Relaxed surfaces of Na3AgO2 (Ibam)

Miller indices refer to the conventional cell with roughly a = 5.5 Å, b = 10.9 Å, c = 5.9 Å. A slab's termination, or an adsorbate's site, needn't be the most stable one. Unless it was free, the lattice is the bulk crystal's, which may come from another functional.

A (121) slab with O added as an adsorbate (12 Ag, 36 Na and 25 O atoms), relaxed in r2SCAN with the first 47 atoms held:
73
Lattice="8.0066 0 0 -0.6363 13.4635 0 0 0 24.4615" pbc="T T F"
Ag 1.682 1.495 6.473
Na 2.564 5.279 6.941
Na 2.194 11.815 6.919
Na 6.157 11.769 6.937
Na 6.49 5.145 7.009
Na 4.796 1.846 7.062
Na 4.408 8.484 7.088
Ag 7.308 9.121 7.633
O 4.13 10.8 7.624
Ag 7.588 2.442 7.697
O 4.498 4.07 7.682
O 0.25 10.964 7.718
O 2.967 0.557 7.799
O 6.652 0.602 7.775
O 0.63 4.203 7.761
O 6.348 7.288 7.776
O 2.634 7.29 7.973
Na 0.499 6.553 8.391
Na 2.185 9.516 8.467
Na 0.039 13.1 8.491
Na 4.152 12.914 8.626
Na 2.615 3.11 8.686
Na 4.465 6.231 8.729
Ag 5.531 3.562 9.429
Ag 5.176 10.265 9.363
Na 6.587 0.869 10.136
Na 6.318 7.609 10.102
Na 0.085 10.812 10.103
Na 2.614 0.678 10.195
Na 0.423 4.218 10.192
Na 2.32 7.385 10.257
O 0.212 6.451 10.846
O -0.135 13.184 10.802
O 1.98 9.644 10.877
Ag 3.009 11.45 10.893
O 2.372 2.903 10.986
O 4.043 13.291 10.975
Ag 3.406 4.745 11.068
O 4.436 6.551 11.084
O 6.203 9.744 11.116
O 6.551 3.01 11.159
Na 4.096 8.809 11.705
Na 0.465 1.862 11.825
Na 4.438 2.053 11.766
Na 5.992 11.976 11.77
Na 6.331 5.382 11.858
Na 0.098 8.585 11.859
Ag 0.857 12.617 12.541
Ag 1.247 5.936 12.601
Na 1.923 9.964 13.229
Na 3.689 13.091 13.225
Na 2.275 3.309 13.325
Na 4.219 6.643 13.505
Na 6.357 3.033 13.585
Na 5.881 9.613 13.635
O 4.145 2.08 13.993
O 3.755 8.904 13.993
O 0.478 2.192 14.139
Ag 7.55 0.369 14.246
O 0.033 8.925 14.203
O 6.159 5.224 14.261
O 2.307 5.401 14.339
Ag 7.102 7.068 14.335
O 1.872 12.116 14.296
O 5.684 12.103 14.528
Na 1.988 7.692 14.873
Na 2.275 0.914 15.012
Na 0.285 4.426 15.023
Na -0.095 11.066 15.032
Na 3.728 10.855 15.099
Na 4.238 4.353 15.182
O 4.215 2.034 15.506
Ag 5.34 0.236 15.663

A (121) slab with O added as an adsorbate (12 Ag, 36 Na and 25 O atoms), relaxed in r2SCAN with the first 47 atoms held:
73
Lattice="8.0066 0 0 -0.6363 13.4635 0 0 0 24.4615" pbc="T T F"
Ag 1.682 1.495 6.473
Na 2.564 5.279 6.941
Na 2.194 11.815 6.919
Na 6.157 11.769 6.937
Na 6.49 5.145 7.009
Na 4.796 1.846 7.062
Na 4.408 8.484 7.088
Ag 7.308 9.121 7.633
O 4.13 10.8 7.624
Ag 7.588 2.442 7.697
O 4.498 4.07 7.682
O 0.25 10.964 7.718
O 2.967 0.557 7.799
O 6.652 0.602 7.775
O 0.63 4.203 7.761
O 6.348 7.288 7.776
O 2.634 7.29 7.973
Na 0.499 6.553 8.391
Na 2.185 9.516 8.467
Na 0.039 13.1 8.491
Na 4.152 12.914 8.626
Na 2.615 3.11 8.686
Na 4.465 6.231 8.729
Ag 5.531 3.562 9.429
Ag 5.176 10.265 9.363
Na 6.587 0.869 10.136
Na 6.318 7.609 10.102
Na 0.085 10.812 10.103
Na 2.614 0.678 10.195
Na 0.423 4.218 10.192
Na 2.32 7.385 10.257
O 0.212 6.451 10.846
O -0.135 13.184 10.802
O 1.98 9.644 10.877
Ag 3.009 11.45 10.893
O 2.372 2.903 10.986
O 4.043 13.291 10.975
Ag 3.406 4.745 11.068
O 4.436 6.551 11.084
O 6.203 9.744 11.116
O 6.551 3.01 11.159
Na 4.096 8.809 11.705
Na 0.465 1.862 11.825
Na 4.438 2.053 11.766
Na 5.992 11.976 11.77
Na 6.331 5.382 11.858
Na 0.098 8.585 11.859
Ag 0.871 12.653 12.545
Ag 1.247 5.948 12.607
Na 1.821 10.039 13.217
Na 2.265 3.296 13.338
Na 3.793 13.057 13.285
Na 6.371 3.097 13.473
Na 4.244 6.689 13.61
O 3.667 8.977 13.8
Na 5.888 9.628 13.762
O 0.392 2.125 14.184
O 4.076 2.189 14.174
O 6.174 5.232 14.239
O 0.074 8.92 14.207
O 5.759 11.99 14.227
Ag 7.452 0.289 14.273
O 2.289 5.413 14.346
Ag 7.131 7.074 14.333
O 1.89 12.135 14.302
Na 2.244 0.9 14.911
Na 0.26 4.43 15.029
Na 2.009 7.723 15.009
Na -0.101 11.067 15.019
Na 4.229 4.389 15.075
O 4.126 8.677 15.212
Na 3.806 10.932 15.151
Ag 5.347 1.229 15.493

A (121) slab with O added as an adsorbate (12 Ag, 36 Na and 25 O atoms), relaxed in r2SCAN with the first 47 atoms held:
73
Lattice="8.0066 0 0 -0.6363 13.4635 0 0 0 24.4615" pbc="T T F"
Ag 1.682 1.495 6.473
Na 2.564 5.279 6.941
Na 2.194 11.815 6.919
Na 6.157 11.769 6.937
Na 6.49 5.145 7.009
Na 4.796 1.846 7.062
Na 4.408 8.484 7.088
Ag 7.308 9.121 7.633
O 4.13 10.8 7.624
Ag 7.588 2.442 7.697
O 4.498 4.07 7.682
O 0.25 10.964 7.718
O 2.967 0.557 7.799
O 6.652 0.602 7.775
O 0.63 4.203 7.761
O 6.348 7.288 7.776
O 2.634 7.29 7.973
Na 0.499 6.553 8.391
Na 2.185 9.516 8.467
Na 0.039 13.1 8.491
Na 4.152 12.914 8.626
Na 2.615 3.11 8.686
Na 4.465 6.231 8.729
Ag 5.531 3.562 9.429
Ag 5.176 10.265 9.363
Na 6.587 0.869 10.136
Na 6.318 7.609 10.102
Na 0.085 10.812 10.103
Na 2.614 0.678 10.195
Na 0.423 4.218 10.192
Na 2.32 7.385 10.257
O 0.212 6.451 10.846
O -0.135 13.184 10.802
O 1.98 9.644 10.877
Ag 3.009 11.45 10.893
O 2.372 2.903 10.986
O 4.043 13.291 10.975
Ag 3.406 4.745 11.068
O 4.436 6.551 11.084
O 6.203 9.744 11.116
O 6.551 3.01 11.159
Na 4.096 8.809 11.705
Na 0.465 1.862 11.825
Na 4.438 2.053 11.766
Na 5.992 11.976 11.77
Na 6.331 5.382 11.858
Na 0.098 8.585 11.859
Ag 0.846 12.606 12.537
Ag 1.252 5.934 12.597
Na 1.903 9.965 13.237
Na 3.682 12.954 13.221
Na 2.343 3.295 13.351
Na 6.339 3.08 13.548
Na 4.218 6.666 13.507
Na 5.864 9.596 13.642
O 3.737 8.918 13.999
Ag 7.543 0.436 14.143
O 0.472 2.249 14.152
O 6.163 5.251 14.249
O 0.03 8.937 14.213
O 5.802 12.047 14.221
O 4.183 2.18 14.261
O 2.316 5.411 14.332
Ag 7.106 7.085 14.335
O 1.825 12.106 14.305
Na 2.257 0.922 14.934
Na 1.981 7.697 14.872
Na 0.284 4.447 14.999
Na 4.253 4.374 15.12
Na -0.129 11.069 15.091
Na 3.618 10.817 15.234
Ag 5.137 0.768 15.422
O 5.349 12.247 15.669

A (121) slab with O added as an adsorbate (12 Ag, 36 Na and 25 O atoms), relaxed in r2SCAN with the first 47 atoms held:
73
Lattice="8.0066 0 0 -0.6363 13.4635 0 0 0 24.4615" pbc="T T F"
Ag 1.682 1.495 6.473
Na 2.564 5.279 6.941
Na 2.194 11.815 6.919
Na 6.157 11.769 6.937
Na 6.49 5.145 7.009
Na 4.796 1.846 7.062
Na 4.408 8.484 7.088
Ag 7.308 9.121 7.633
O 4.13 10.8 7.624
Ag 7.588 2.442 7.697
O 4.498 4.07 7.682
O 0.25 10.964 7.718
O 2.967 0.557 7.799
O 6.652 0.602 7.775
O 0.63 4.203 7.761
O 6.348 7.288 7.776
O 2.634 7.29 7.973
Na 0.499 6.553 8.391
Na 2.185 9.516 8.467
Na 0.039 13.1 8.491
Na 4.152 12.914 8.626
Na 2.615 3.11 8.686
Na 4.465 6.231 8.729
Ag 5.531 3.562 9.429
Ag 5.176 10.265 9.363
Na 6.587 0.869 10.136
Na 6.318 7.609 10.102
Na 0.085 10.812 10.103
Na 2.614 0.678 10.195
Na 0.423 4.218 10.192
Na 2.32 7.385 10.257
O 0.212 6.451 10.846
O -0.135 13.184 10.802
O 1.98 9.644 10.877
Ag 3.009 11.45 10.893
O 2.372 2.903 10.986
O 4.043 13.291 10.975
Ag 3.406 4.745 11.068
O 4.436 6.551 11.084
O 6.203 9.744 11.116
O 6.551 3.01 11.159
Na 4.096 8.809 11.705
Na 0.465 1.862 11.825
Na 4.438 2.053 11.766
Na 5.992 11.976 11.77
Na 6.331 5.382 11.858
Na 0.098 8.585 11.859
Ag 0.898 12.624 12.533
Ag 1.219 5.945 12.571
Na 1.98 9.929 13.25
Na 3.816 13.101 13.287
Na 2.296 3.202 13.362
Na 6.402 3.096 13.483
Na 4.383 6.718 13.534
Na 5.953 9.633 13.577
O 3.825 8.896 13.996
O 2.564 5.362 14.073
O 0.42 2.112 14.198
O 4.119 2.137 14.171
O 0.122 8.882 14.188
O 5.821 11.967 14.189
Ag 7.497 0.268 14.268
O 6.236 5.219 14.267
Ag 7.2 7.046 14.34
O 1.942 12.112 14.275
Na 2.277 0.86 14.949
Na 2.097 7.674 15.002
Na 3.885 10.914 15.016
Na -0.037 11.03 14.961
Na 0.259 4.357 15.196
Na 4.293 4.378 15.216
Ag 5.412 1.231 15.511
O 2.239 5.404 15.557

A (121) slab with OH added as an adsorbate (12 Ag, 1 H, 36 Na and 25 O atoms, net moment 0.1 μB), relaxed in r2SCAN with the first 47 atoms held:
74
Lattice="8.0066 0 0 -0.6363 13.4635 0 0 0 24.4615" pbc="T T F"
Ag 1.682 1.495 6.473
Na 2.564 5.279 6.941
Na 2.194 11.815 6.919
Na 6.157 11.769 6.937
Na 6.49 5.145 7.009
Na 4.796 1.846 7.062
Na 4.408 8.484 7.088
Ag 7.308 9.121 7.633
O 4.13 10.8 7.624
Ag 7.588 2.442 7.697
O 4.498 4.07 7.682
O 0.25 10.964 7.718
O 2.967 0.557 7.799
O 6.652 0.602 7.775
O 0.63 4.203 7.761
O 6.348 7.288 7.776
O 2.634 7.29 7.973
Na 0.499 6.553 8.391
Na 2.185 9.516 8.467
Na 0.039 13.1 8.491
Na 4.152 12.914 8.626
Na 2.615 3.11 8.686
Na 4.465 6.231 8.729
Ag 5.531 3.562 9.429
Ag 5.176 10.265 9.363
Na 6.587 0.869 10.136
Na 6.318 7.609 10.102
Na 0.085 10.812 10.103
Na 2.614 0.678 10.195
Na 0.423 4.218 10.192
Na 2.32 7.385 10.257
O 0.212 6.451 10.846
O -0.135 13.184 10.802
O 1.98 9.644 10.877
Ag 3.009 11.45 10.893
O 2.372 2.903 10.986
O 4.043 13.291 10.975
Ag 3.406 4.745 11.068
O 4.436 6.551 11.084
O 6.203 9.744 11.116
O 6.551 3.01 11.159
Na 4.096 8.809 11.705
Na 0.465 1.862 11.825
Na 4.438 2.053 11.766
Na 5.992 11.976 11.77
Na 6.331 5.382 11.858
Na 0.098 8.585 11.859
Ag 0.869 12.633 12.528
Ag 1.248 5.924 12.599
Na 2.012 10.005 13.34
Na 3.818 13.077 13.275
Na 2.313 3.224 13.363
Na 6.343 3.024 13.541
Na 4.235 6.623 13.5
Na 5.894 9.702 13.6
O 3.805 8.856 14.016
O 4.219 2.164 14.129
O 5.822 11.964 14.051
Ag 7.387 0.331 14.194
O 0.409 2.151 14.155
O 6.173 5.249 14.22
O 0.087 8.896 14.18
O 1.898 12.134 14.238
O 2.306 5.382 14.314
Ag 7.127 7.076 14.288
Na 2.01 7.687 14.924
Na 2.173 0.848 14.951
Na 0.263 4.372 15.006
Na -0.118 11.098 14.968
Na 4.265 4.318 15.081
Na 4.004 11.267 15.397
Ag 4.929 0.991 15.667
O 4.525 12.865 16.964
H 4.294 13.117 17.86

A (121) slab with OH added as an adsorbate (12 Ag, 1 H, 36 Na and 25 O atoms, net moment 0.1 μB), relaxed in r2SCAN with the first 47 atoms held:
74
Lattice="8.0066 0 0 -0.6363 13.4635 0 0 0 24.4615" pbc="T T F"
Ag 1.682 1.495 6.473
Na 2.564 5.279 6.941
Na 2.194 11.815 6.919
Na 6.157 11.769 6.937
Na 6.49 5.145 7.009
Na 4.796 1.846 7.062
Na 4.408 8.484 7.088
Ag 7.308 9.121 7.633
O 4.13 10.8 7.624
Ag 7.588 2.442 7.697
O 4.498 4.07 7.682
O 0.25 10.964 7.718
O 2.967 0.557 7.799
O 6.652 0.602 7.775
O 0.63 4.203 7.761
O 6.348 7.288 7.776
O 2.634 7.29 7.973
Na 0.499 6.553 8.391
Na 2.185 9.516 8.467
Na 0.039 13.1 8.491
Na 4.152 12.914 8.626
Na 2.615 3.11 8.686
Na 4.465 6.231 8.729
Ag 5.531 3.562 9.429
Ag 5.176 10.265 9.363
Na 6.587 0.869 10.136
Na 6.318 7.609 10.102
Na 0.085 10.812 10.103
Na 2.614 0.678 10.195
Na 0.423 4.218 10.192
Na 2.32 7.385 10.257
O 0.212 6.451 10.846
O -0.135 13.184 10.802
O 1.98 9.644 10.877
Ag 3.009 11.45 10.893
O 2.372 2.903 10.986
O 4.043 13.291 10.975
Ag 3.406 4.745 11.068
O 4.436 6.551 11.084
O 6.203 9.744 11.116
O 6.551 3.01 11.159
Na 4.096 8.809 11.705
Na 0.465 1.862 11.825
Na 4.438 2.053 11.766
Na 5.992 11.976 11.77
Na 6.331 5.382 11.858
Na 0.098 8.585 11.859
Ag 0.877 12.603 12.524
Ag 1.258 5.93 12.644
Na 1.962 9.944 13.247
Na 6.379 3.115 13.404
Na 4.229 6.639 13.425
Na 3.849 13.144 13.369
Na 2.335 3.31 13.567
Na 5.939 9.661 13.564
O 4.044 1.796 13.968
O 3.814 8.876 13.991
O 5.795 11.937 14.144
O 0.35 2.142 14.18
O 6.158 5.297 14.157
O 0.103 8.894 14.171
O 1.907 12.038 14.234
Ag 7.338 0.334 14.252
Ag 7.175 7.062 14.253
O 2.385 5.503 14.353
Na 2.189 0.794 14.876
Na 2.028 7.729 14.919
Na -0.113 11.08 14.927
Na 3.879 10.943 14.995
Na 7.809 4.113 15.457
Ag 5.039 2.273 15.644
Na 4.477 4.992 15.629
O 6.008 3.606 16.941
H 6.032 3.256 17.835

A (121) slab (12 Ag, 36 Na and 24 O atoms), relaxed in r2SCAN with the first 47 atoms held:
72
Lattice="8.0066 0 0 -0.6363 13.4635 0 0 0 24.4615" pbc="T T F"
Ag 1.682 1.495 6.473
Na 2.564 5.279 6.941
Na 2.194 11.815 6.919
Na 6.157 11.769 6.937
Na 6.49 5.145 7.009
Na 4.796 1.846 7.062
Na 4.408 8.484 7.088
Ag 7.308 9.121 7.633
O 4.13 10.8 7.624
Ag 7.588 2.442 7.697
O 4.498 4.07 7.682
O 0.25 10.964 7.718
O 2.967 0.557 7.799
O 6.652 0.602 7.775
O 0.63 4.203 7.761
O 6.348 7.288 7.776
O 2.634 7.29 7.973
Na 0.499 6.553 8.391
Na 2.185 9.516 8.467
Na 0.039 13.1 8.491
Na 4.152 12.914 8.626
Na 2.615 3.11 8.686
Na 4.465 6.231 8.729
Ag 5.531 3.562 9.429
Ag 5.176 10.265 9.363
Na 6.587 0.869 10.136
Na 6.318 7.609 10.102
Na 0.085 10.812 10.103
Na 2.614 0.678 10.195
Na 0.423 4.218 10.192
Na 2.32 7.385 10.257
O 0.212 6.451 10.846
O -0.135 13.184 10.802
O 1.98 9.644 10.877
Ag 3.009 11.45 10.893
O 2.372 2.903 10.986
O 4.043 13.291 10.975
Ag 3.406 4.745 11.068
O 4.436 6.551 11.084
O 6.203 9.744 11.116
O 6.551 3.01 11.159
Na 4.096 8.809 11.705
Na 0.465 1.862 11.825
Na 4.438 2.053 11.766
Na 5.992 11.976 11.77
Na 6.331 5.382 11.858
Na 0.098 8.585 11.859
Ag 0.884 12.632 12.533
Ag 1.24 5.93 12.599
Na 1.95 9.964 13.232
Na 2.265 3.28 13.335
Na 3.801 13.089 13.278
Na 6.376 3.093 13.471
Na 4.23 6.679 13.495
Na 5.916 9.643 13.57
O 3.781 8.905 13.988
O 0.402 2.131 14.187
O 4.086 2.173 14.161
O 6.166 5.231 14.244
O 0.066 8.907 14.186
O 5.785 11.994 14.201
Ag 7.471 0.292 14.264
O 2.285 5.395 14.338
Ag 7.113 7.073 14.329
O 1.917 12.126 14.28
Na 2.256 0.885 14.9
Na 2.006 7.711 14.873
Na 0.258 4.425 15.024
Na 4.222 4.379 15.043
Na 3.85 10.915 15.017
Na -0.076 11.05 14.953
Ag 5.371 1.236 15.493
